Relaxed structures: Immm CsS(101) on R-3m Bi2Te2Se(0001)

3 cells of CsS(101) on 7 of Bi2Te2Se(0001), with [010] along [10-10]; the film is strained by +1.7% and −2.1% in the plane and +0.5% along its normal. The learned potential PET-MAD placed the film on the substrate, for up to three pairs of terminations. DFT then relaxed up to 6 Å on each side of the interface, with the rest of the substrate held and the rest of the film rigid, and the same atoms of each slab alone.

The interface (42 Bi, 30 Cs, 30 S, 21 Se and 42 Te atoms), relaxed in r2SCAN+rVV10:
165
Lattice="0 7.4588 0 -15.0721 -3.7294 0 0 0 64.8" pbc="T T F"
Te -15.064 -3.725 6.776
Te -12.911 0.005 6.776
Te -8.604 0.005 6.776
Te -4.298 0.005 6.776
Te -10.757 3.734 6.776
Te -6.451 3.734 6.776
Te -2.145 3.734 6.776
Bi -12.913 -2.481 8.53
Bi -15.066 1.248 8.53
Bi -10.76 1.248 8.53
Bi -6.453 1.248 8.53
Bi -2.147 1.248 8.53
Bi -8.606 4.977 8.53
Bi -4.3 4.977 8.53
Se -15.068 -1.24 10.382
Se -10.761 -1.24 10.382
Se -6.455 -1.24 10.382
Se -12.914 2.49 10.382
Se -8.608 2.49 10.382
Se -4.302 2.49 10.382
Se -2.148 6.219 10.382
Bi -12.919 0 12.218
Bi -8.613 0 12.218
Bi -4.306 0 12.218
Bi 0 0 12.218
Bi -10.766 3.729 12.218
Bi -6.46 3.729 12.218
Bi -2.153 3.729 12.218
Te -12.919 -2.486 13.977
Te -10.766 1.243 13.977
Te -6.46 1.243 13.977
Te -2.153 1.243 13.977
Te -8.613 4.972 13.977
Te -4.306 4.972 13.977
Te 0 4.973 13.977
Te -10.766 -1.243 17.081
Te -6.46 -1.243 17.081
Te -12.919 2.486 17.081
Te -8.613 2.486 17.081
Te -4.306 2.486 17.081
Te 0 2.486 17.081
Te -2.153 6.216 17.081
Bi -12.919 0 18.84
Bi -8.613 0 18.84
Bi -4.306 0 18.84
Bi 0 0 18.84
Bi -10.766 3.729 18.84
Bi -6.46 3.729 18.84
Bi -2.153 3.729 18.84
Se -12.919 -2.486 20.686
Se -10.766 1.243 20.686
Se -6.46 1.243 20.686
Se -2.153 1.243 20.686
Se -8.613 4.972 20.686
Se -4.306 4.972 20.686
Se 0 4.973 20.686
Bi -10.766 -1.243 22.533
Bi -6.46 -1.243 22.533
Bi -12.919 2.486 22.533
Bi -8.613 2.486 22.533
Bi -4.306 2.486 22.533
Bi 0 2.486 22.533
Bi -2.153 6.216 22.533
Te -12.919 0 24.292
Te -8.613 0 24.292
Te -4.306 0 24.292
Te 0 0 24.292
Te -10.766 3.729 24.292
Te -6.46 3.729 24.292
Te -2.153 3.729 24.292
Te -12.919 -2.486 27.396
Te -10.766 1.243 27.396
Te -6.46 1.243 27.396
Te -2.153 1.243 27.396
Te -8.613 4.972 27.396
Te -4.306 4.972 27.396
Te 0 4.972 27.396
Bi -10.766 -1.243 29.155
Bi -6.46 -1.243 29.155
Bi -12.919 2.486 29.155
Bi -8.613 2.486 29.155
Bi -4.306 2.486 29.155
Bi 0 2.486 29.155
Bi -2.153 6.216 29.155
Se -12.915 -0.003 31.018
Se -8.617 -0.004 31.018
Se -4.307 -0.004 31.025
Se -10.773 3.723 31.023
Se -6.464 3.729 31.015
Se -2.157 3.716 31.021
Se -0.01 7.455 31.025
Bi -0.002 4.958 32.845
Bi -12.921 -2.48 32.854
Bi -10.779 1.238 32.859
Bi -2.154 1.234 32.87
Bi -6.46 1.265 32.851
Bi -8.608 4.953 32.853
Bi -4.318 4.957 32.85
Te -10.759 -1.273 34.609
Te -15.061 -1.247 34.634
Te -6.458 -1.222 34.584
Te -12.944 2.496 34.605
Te -8.626 2.468 34.632
Te -4.319 2.479 34.646
Te -2.164 6.167 34.594
Cs -11.904 0.626 37.847
Cs -1.861 0.73 37.825
Cs -6.873 4.283 37.828
S -13.869 -2.027 38.935
S -8.857 -0.448 38.944
S -8.855 1.648 38.937
S -13.904 3.337 38.931
S -3.837 5.433 38.921
S -3.83 3.338 38.965
Cs -5.769 0.624 40.065
Cs -10.798 4.344 40.061
Cs -0.747 4.393 40.063
Cs -14.433 -3.063 42.185
Cs -9.408 0.653 42.191
Cs -4.385 4.399 42.193
S -11.296 -2.033 43.336
S -6.363 -0.41 43.349
S -6.272 1.697 43.336
S -11.387 3.319 43.349
S -1.339 3.319 43.349
S -1.248 5.426 43.336
Cs -13.31 0.628 44.541
Cs -3.262 0.628 44.541
Cs -8.286 4.357 44.541
Cs -6.864 0.658 46.618
Cs -11.888 4.387 46.618
Cs -1.84 4.387 46.618
S -8.783 -2.033 47.804
S -13.898 -0.41 47.817
S -3.85 -0.41 47.817
S -13.806 1.697 47.804
S -3.759 1.697 47.804
S -8.874 3.319 47.817
Cs -10.797 0.628 49.009
Cs -0.749 0.628 49.009
Cs -5.773 4.357 49.009
Cs -14.399 0.658 51.086
Cs -4.351 0.658 51.086
Cs -9.375 4.387 51.086
S -11.385 -0.41 52.285
S -11.293 1.697 52.272
S -1.245 1.697 52.272
S -6.361 3.319 52.285
S -6.269 5.426 52.272
S -1.337 7.048 52.285
Cs -13.29 -3.107 53.487
Cs -8.266 0.622 53.487
Cs -3.242 4.352 53.487
Cs -11.855 0.651 55.557
Cs -1.807 0.651 55.557
Cs -6.831 4.38 55.557
S -13.807 -2.02 56.737
S -8.783 1.71 56.737
S -3.759 5.439 56.737
S -8.78 -0.406 56.758
S -13.804 3.323 56.758
S -3.756 3.323 56.758
Cs -5.777 0.648 57.882
Cs -10.801 4.377 57.882
Cs -0.753 4.377 57.882

The strained slab of Immm CsS(101) alone (30 Cs and 30 S atoms), relaxed in r2SCAN+rVV10:
60
Lattice="0 7.4588 0 -15.0721 -3.7294 0 0 0 33.6" pbc="T T F"
Cs -11.916 0.649 6.759
Cs -1.869 0.65 6.753
Cs -6.889 4.378 6.752
S -3.875 5.435 7.849
S -13.926 -2.022 7.851
S -8.909 -0.411 7.871
S -8.897 1.705 7.851
S -13.935 3.32 7.872
S -3.884 3.319 7.869
Cs -5.831 0.646 9.031
Cs -10.86 4.374 9.032
Cs -0.808 4.381 9.033
Cs -14.425 -3.058 11.126
Cs -9.4 0.674 11.124
Cs -4.375 4.403 11.121
S -11.299 -2.023 12.302
S -6.366 -0.401 12.315
S -6.275 1.706 12.302
S -11.39 3.329 12.315
S -1.342 3.329 12.315
S -1.251 5.435 12.302
Cs -13.314 0.637 13.506
Cs -3.266 0.637 13.506
Cs -8.29 4.367 13.506
Cs -6.867 0.667 15.584
Cs -11.892 4.397 15.584
Cs -1.843 4.397 15.584
S -8.786 -2.023 16.77
S -13.901 -0.401 16.783
S -3.853 -0.401 16.783
S -13.81 1.706 16.77
S -3.762 1.706 16.77
S -8.877 3.329 16.783
Cs -10.8 0.637 17.974
Cs -0.752 0.637 17.974
Cs -5.777 4.367 17.974
Cs -14.402 0.667 20.052
Cs -4.354 0.667 20.052
Cs -9.378 4.397 20.052
S -11.297 1.706 21.238
S -1.249 1.706 21.238
S -6.273 5.435 21.238
S -11.388 -0.401 21.251
S -6.364 3.329 21.251
S -1.34 7.058 21.251
Cs -13.294 -3.098 22.452
Cs -8.27 0.632 22.452
Cs -3.246 4.361 22.452
Cs -11.858 0.661 24.522
Cs -1.81 0.661 24.522
Cs -6.834 4.39 24.522
S -13.811 -2.01 25.703
S -8.784 -0.396 25.724
S -8.787 1.719 25.703
S -13.808 3.333 25.724
S -3.76 3.333 25.724
S -3.763 5.449 25.703
Cs -5.78 0.657 26.848
Cs -10.804 4.387 26.848
Cs -0.756 4.387 26.848
